Relaxed surfaces of Sr4InO5 (I4)

Miller indices refer to the conventional cell with roughly a = 8.2 Å, c = 5.2 Å. A slab's termination, or an adsorbate's site, needn't be the most stable one. Unless it was free, the lattice is the bulk crystal's, which may come from another functional.

A (130) slab with H added as an adsorbate (1 H, 3 In, 15 O and 12 Sr atoms), relaxed in RPBE with the first 20 atoms held:
31
Lattice="5.2618 0 0 2.6309 13.0406 0 0 0 20.6793" pbc="T T F"
O 5.223 2.613 6.533
Sr 5.25 5.269 6.452
In 2.675 7.688 6.52
Sr 5.226 10.297 6.502
Sr 5.207 0.034 6.606
Sr 2.604 2.668 6.563
O 2.618 5.13 6.588
O 4.855 7.81 6.579
O 2.583 10.681 6.574
O 2.49 0.038 6.979
In 2.709 0 9.09
O 4.908 0 9.09
O 2.631 2.64 9.089
Sr 5.26 2.61 9.12
Sr 2.63 5.247 9.088
O 5.262 5.215 9.058
O 2.631 7.825 9.121
Sr 5.26 7.794 9.091
Sr 2.63 10.431 9.059
O 5.262 10.401 9.091
O 2.544 0.032 11.307
Sr 5.241 0.004 11.586
Sr 2.664 2.7 11.623
O 2.237 5.166 11.607
O 2.6 10.498 11.629
Sr 5.238 10.563 11.619
O 5.307 2.534 11.695
Sr 2.597 7.693 11.685
O 5.219 8.1 11.819
In 5.431 4.802 12.257
H 5.211 7.26 12.334

A (130) slab with H added as an adsorbate (1 H, 3 In, 15 O and 12 Sr atoms), relaxed in RPBE with the first 20 atoms held:
31
Lattice="5.2618 0 0 2.6309 13.0406 0 0 0 20.6793" pbc="T T F"
O 5.223 2.613 6.533
Sr 5.25 5.269 6.452
In 2.675 7.688 6.52
Sr 5.226 10.297 6.502
Sr 5.207 0.034 6.606
Sr 2.604 2.668 6.563
O 2.618 5.13 6.588
O 4.855 7.81 6.579
O 2.583 10.681 6.574
O 2.49 0.038 6.979
In 2.709 0 9.09
O 4.908 0 9.09
O 2.631 2.64 9.089
Sr 5.26 2.61 9.12
Sr 2.63 5.247 9.088
O 5.262 5.215 9.058
O 2.631 7.825 9.121
Sr 5.26 7.794 9.091
Sr 2.63 10.431 9.059
O 5.262 10.401 9.091
O 5.158 13 11.295
O 5.209 2.298 11.604
Sr 2.58 2.52 11.606
Sr 2.639 7.981 11.65
O 2.62 10.402 11.634
Sr 5.25 10.466 11.606
Sr 7.843 12.998 11.592
O 5.311 7.894 11.714
O 2.254 5.295 11.82
In 5.307 5.736 12.473
H 2.827 5.245 12.612

A (130) slab (3 In, 15 O and 12 Sr atoms), relaxed in RPBE with the first 20 atoms held:
30
Lattice="5.2618 0 0 2.6309 13.0406 0 0 0 20.6793" pbc="T T F"
O 5.223 2.613 6.533
Sr 5.25 5.269 6.452
In 2.675 7.688 6.52
Sr 5.226 10.297 6.502
Sr 5.207 0.034 6.606
Sr 2.604 2.668 6.563
O 2.618 5.13 6.588
O 4.855 7.81 6.579
O 2.583 10.681 6.574
O 2.49 0.038 6.979
In 2.709 0 9.09
O 4.908 0 9.09
O 2.631 2.64 9.089
Sr 5.26 2.61 9.12
Sr 2.63 5.247 9.088
O 5.262 5.215 9.058
O 2.631 7.825 9.121
Sr 5.26 7.794 9.091
Sr 2.63 10.431 9.059
O 5.262 10.401 9.091
O 5.119 13 11.2
O 5.22 2.358 11.605
O 2.224 5.237 11.589
O 5.246 7.915 11.592
O 2.588 10.431 11.643
Sr 5.235 10.379 11.614
Sr 7.835 13.011 11.574
Sr 2.587 2.754 11.683
In 5.311 5.364 11.675
Sr 2.62 7.776 11.729

A (100) slab (4 In, 20 O and 16 Sr atoms), relaxed in RPBE with the first 16 atoms held:
40
Lattice="8.2476 0 0 0 10.5237 0 0 0 23.6476" pbc="T T F"
O 7.414 2.631 10.205
O 7.414 7.893 10.205
O 1.619 0 10.99
Sr 1.657 2.632 10.969
O 1.619 5.262 10.99
Sr 1.657 7.894 10.969
O 4.124 2.984 11.824
In 4.124 5.183 11.824
O 4.124 8.246 11.824
In 4.124 10.445 11.824
O 6.628 0 12.657
Sr 6.59 2.632 12.678
O 6.628 5.262 12.657
Sr 6.59 7.894 12.678
O 0.834 2.631 13.443
O 0.834 7.893 13.443
In 0.334 2.728 7.833
O 0.283 0.641 7.959
Sr 2.42 10.398 8.505
Sr 2.608 5.4 8.609
O 2.632 2.833 8.673
O 2.775 7.856 8.716
Sr 4.947 2.623 9.422
Sr 5.016 8.029 9.472
O 4.783 0.152 9.82
O 4.822 5.402 9.837
Sr 7.474 0.022 10.068
Sr 7.363 5.321 10.21
Sr 0.885 5.321 13.437
Sr 0.774 0.022 13.579
O 3.464 0.152 13.827
O 3.425 5.402 13.81
Sr 3.301 2.623 14.225
Sr 3.231 8.029 14.176
O 5.473 7.856 14.931
O 5.615 2.833 14.975
Sr 5.64 5.4 15.039
Sr 5.827 10.398 15.143
O 7.964 0.641 15.689
In 7.913 2.728 15.814

A (100) slab with H added as an adsorbate (1 H, 4 In, 20 O and 16 Sr atoms), relaxed in RPBE with the first 22 atoms held:
41
Lattice="8.2476 0 0 0 10.5237 0 0 0 23.6476" pbc="T T F"
In 0.334 2.728 6.583
O 0.283 0.641 6.709
Sr 2.42 10.398 7.255
O 2.632 2.833 7.423
Sr 2.608 5.4 7.359
O 2.775 7.856 7.466
Sr 4.947 2.623 8.172
Sr 5.016 8.029 8.222
O 4.783 0.152 8.57
O 4.822 5.402 8.587
Sr 7.474 0.022 8.818
O 7.414 2.631 8.955
Sr 7.363 5.321 8.96
O 7.414 7.893 8.955
O 1.619 0 9.74
Sr 1.657 2.632 9.719
O 1.619 5.262 9.74
Sr 1.657 7.894 9.719
O 4.124 2.984 10.574
In 4.124 5.183 10.574
O 4.124 8.246 10.574
In 4.124 10.445 10.574
Sr 6.628 2.632 11.379
Sr 6.685 7.951 11.446
O 6.605 0.037 11.515
O 6.709 5.303 11.519
O 0.922 7.899 12.121
Sr 0.939 5.341 12.168
Sr 0.884 10.519 12.238
O 0.833 2.679 12.303
O 3.434 0.143 12.673
O 3.423 5.31 12.785
Sr 3.281 7.952 12.898
Sr 3.368 2.684 12.98
O 5.536 7.913 13.694
O 5.793 2.694 13.757
Sr 5.656 5.468 13.77
Sr 5.735 10.414 13.818
In 7.929 2.843 14.535
O 8.075 0.507 14.603
H 0.255 0.253 15.434

A (100) slab with H added as an adsorbate (1 H, 4 In, 20 O and 16 Sr atoms), relaxed in RPBE with the first 22 atoms held:
41
Lattice="8.2476 0 0 0 10.5237 0 0 0 23.6476" pbc="T T F"
In 0.334 2.728 6.583
O 0.283 0.641 6.709
Sr 2.42 10.398 7.255
O 2.632 2.833 7.423
Sr 2.608 5.4 7.359
O 2.775 7.856 7.466
Sr 4.947 2.623 8.172
Sr 5.016 8.029 8.222
O 4.783 0.152 8.57
O 4.822 5.402 8.587
Sr 7.474 0.022 8.818
O 7.414 2.631 8.955
Sr 7.363 5.321 8.96
O 7.414 7.893 8.955
O 1.619 0 9.74
Sr 1.657 2.632 9.719
O 1.619 5.262 9.74
Sr 1.657 7.894 9.719
O 4.124 2.984 10.574
In 4.124 5.183 10.574
O 4.124 8.246 10.574
In 4.124 10.445 10.574
Sr 6.639 2.628 11.361
Sr 6.705 7.959 11.403
O 6.453 0.025 11.451
O 6.698 5.325 11.548
O 0.858 2.725 12.167
Sr 0.931 5.305 12.184
O 0.926 7.899 12.154
Sr 0.842 0.027 12.331
O 3.399 0.117 12.641
Sr 3.264 2.668 12.924
O 3.403 5.353 12.851
Sr 3.246 7.959 12.888
O 5.628 2.73 13.699
Sr 5.736 0.218 13.843
Sr 5.631 5.171 13.766
O 5.604 7.899 13.933
O 7.983 0.611 14.413
In 8.029 2.694 14.595
H 6.283 7.978 14.622

A (100) slab (4 In, 20 O and 16 Sr atoms), relaxed in RPBE with the first 22 atoms held:
40
Lattice="8.2476 0 0 0 10.5237 0 0 0 23.6476" pbc="T T F"
In 0.334 2.728 6.583
O 0.283 0.641 6.709
Sr 2.42 10.398 7.255
O 2.632 2.833 7.423
Sr 2.608 5.4 7.359
O 2.775 7.856 7.466
Sr 4.947 2.623 8.172
Sr 5.016 8.029 8.222
O 4.783 0.152 8.57
O 4.822 5.402 8.587
Sr 7.474 0.022 8.818
O 7.414 2.631 8.955
Sr 7.363 5.321 8.96
O 7.414 7.893 8.955
O 1.619 0 9.74
Sr 1.657 2.632 9.719
O 1.619 5.262 9.74
Sr 1.657 7.894 9.719
O 4.124 2.984 10.574
In 4.124 5.183 10.574
O 4.124 8.246 10.574
In 4.124 10.445 10.574
O 6.362 0.055 11.403
Sr 6.601 2.619 11.42
O 6.48 5.338 11.405
Sr 6.647 7.987 11.469
O 0.858 2.778 12.111
O 0.87 7.881 12.111
Sr 0.884 5.324 12.161
Sr 0.814 0.069 12.325
O 3.37 0.172 12.587
O 3.391 5.405 12.574
Sr 3.293 2.671 12.949
Sr 3.237 8.032 12.892
O 5.607 2.85 13.742
O 5.477 7.91 13.692
Sr 5.604 5.447 13.767
Sr 5.744 10.452 13.9
O 7.92 0.686 14.35
In 7.818 2.766 14.618

A (130) slab with N added as an adsorbate (3 In, 1 N, 15 O and 12 Sr atoms), relaxed in RPBE with the first 20 atoms held:
31
Lattice="5.2618 0 0 2.6309 13.0406 0 0 0 20.6793" pbc="T T F"
O 5.223 2.613 6.533
Sr 5.25 5.269 6.452
In 2.675 7.688 6.52
Sr 5.226 10.297 6.502
Sr 5.207 0.034 6.606
Sr 2.604 2.668 6.563
O 2.618 5.13 6.588
O 4.855 7.81 6.579
O 2.583 10.681 6.574
O 2.49 0.038 6.979
In 2.709 0 9.09
O 4.908 0 9.09
O 2.631 2.64 9.089
Sr 5.26 2.61 9.12
Sr 2.63 5.247 9.088
O 5.262 5.215 9.058
O 2.631 7.825 9.121
Sr 5.26 7.794 9.091
Sr 2.63 10.431 9.059
O 5.262 10.401 9.091
O 2.509 0.089 11.29
O 2.297 5.076 11.517
O 5.196 2.818 11.645
In 5.386 5.05 11.555
O 5.206 8.108 11.608
Sr 5.221 10.526 11.61
Sr 7.841 13.035 11.585
Sr 2.621 2.702 11.672
O 2.582 10.668 11.656
Sr 2.592 7.568 11.949
N 5.091 6.984 12.582

A (130) slab with N added as an adsorbate (3 In, 1 N, 15 O and 12 Sr atoms), relaxed in RPBE with the first 20 atoms held:
31
Lattice="5.2618 0 0 2.6309 13.0406 0 0 0 20.6793" pbc="T T F"
O 5.223 2.613 6.533
Sr 5.25 5.269 6.452
In 2.675 7.688 6.52
Sr 5.226 10.297 6.502
Sr 5.207 0.034 6.606
Sr 2.604 2.668 6.563
O 2.618 5.13 6.588
O 4.855 7.81 6.579
O 2.583 10.681 6.574
O 2.49 0.038 6.979
In 2.709 0 9.09
O 4.908 0 9.09
O 2.631 2.64 9.089
Sr 5.26 2.61 9.12
Sr 2.63 5.247 9.088
O 5.262 5.215 9.058
O 2.631 7.825 9.121
Sr 5.26 7.794 9.091
Sr 2.63 10.431 9.059
O 5.262 10.401 9.091
O 5.151 12.966 11.259
O 2.038 5.201 11.456
In 5.101 5.437 11.532
O 5.251 2.393 11.591
O 5.258 7.733 11.599
Sr 5.231 10.399 11.596
Sr 7.848 13.024 11.581
Sr 2.605 2.697 11.74
O 2.601 10.381 11.665
Sr 2.591 7.791 11.8
N 3.126 5.219 12.52

A (100) slab with N added as an adsorbate (4 In, 1 N, 20 O and 16 Sr atoms), relaxed in RPBE with the first 22 atoms held:
41
Lattice="8.2476 0 0 0 10.5237 0 0 0 23.6476" pbc="T T F"
In 0.334 2.728 6.583
O 0.283 0.641 6.709
Sr 2.42 10.398 7.255
O 2.632 2.833 7.423
Sr 2.608 5.4 7.359
O 2.775 7.856 7.466
Sr 4.947 2.623 8.172
Sr 5.016 8.029 8.222
O 4.783 0.152 8.57
O 4.822 5.402 8.587
Sr 7.474 0.022 8.818
O 7.414 2.631 8.955
Sr 7.363 5.321 8.96
O 7.414 7.893 8.955
O 1.619 0 9.74
Sr 1.657 2.632 9.719
O 1.619 5.262 9.74
Sr 1.657 7.894 9.719
O 4.124 2.984 10.574
In 4.124 5.183 10.574
O 4.124 8.246 10.574
In 4.124 10.445 10.574
O 6.431 5.341 11.335
O 6.377 0.062 11.373
Sr 6.567 2.646 11.36
Sr 6.64 7.976 11.453
O 0.878 7.947 12.09
O 0.801 2.69 12.176
Sr 0.845 0.012 12.311
Sr 0.863 5.379 12.306
O 3.382 0.184 12.58
O 3.407 5.387 12.57
Sr 3.259 7.973 12.901
Sr 3.32 2.713 12.956
O 5.639 2.71 13.707
O 5.496 7.963 13.672
Sr 5.753 5.498 13.871
Sr 5.742 10.454 13.871
O 7.985 0.659 14.422
In 7.83 2.677 14.359
N 8.095 4.706 14.558

A (100) slab with N added as an adsorbate (4 In, 1 N, 20 O and 16 Sr atoms), relaxed in RPBE with the first 22 atoms held:
41
Lattice="8.2476 0 0 0 10.5237 0 0 0 23.6476" pbc="T T F"
In 0.334 2.728 6.583
O 0.283 0.641 6.709
Sr 2.42 10.398 7.255
O 2.632 2.833 7.423
Sr 2.608 5.4 7.359
O 2.775 7.856 7.466
Sr 4.947 2.623 8.172
Sr 5.016 8.029 8.222
O 4.783 0.152 8.57
O 4.822 5.402 8.587
Sr 7.474 0.022 8.818
O 7.414 2.631 8.955
Sr 7.363 5.321 8.96
O 7.414 7.893 8.955
O 1.619 0 9.74
Sr 1.657 2.632 9.719
O 1.619 5.262 9.74
Sr 1.657 7.894 9.719
O 4.124 2.984 10.574
In 4.124 5.183 10.574
O 4.124 8.246 10.574
In 4.124 10.445 10.574
O 6.378 0.069 11.413
Sr 6.59 2.639 11.394
O 6.48 5.319 11.386
Sr 6.647 7.977 11.457
O 0.837 2.784 12.121
O 0.897 7.899 12.106
Sr 0.86 5.34 12.174
Sr 0.792 0.048 12.309
O 3.366 0.167 12.578
O 3.387 5.411 12.559
Sr 3.252 2.66 12.927
Sr 3.2 8.032 12.925
O 5.574 2.775 13.73
N 5.682 7.898 13.753
Sr 5.741 0.125 13.937
Sr 5.56 5.319 13.852
O 7.967 0.715 14.354
In 7.921 2.792 14.557
O 4.868 7.587 14.816
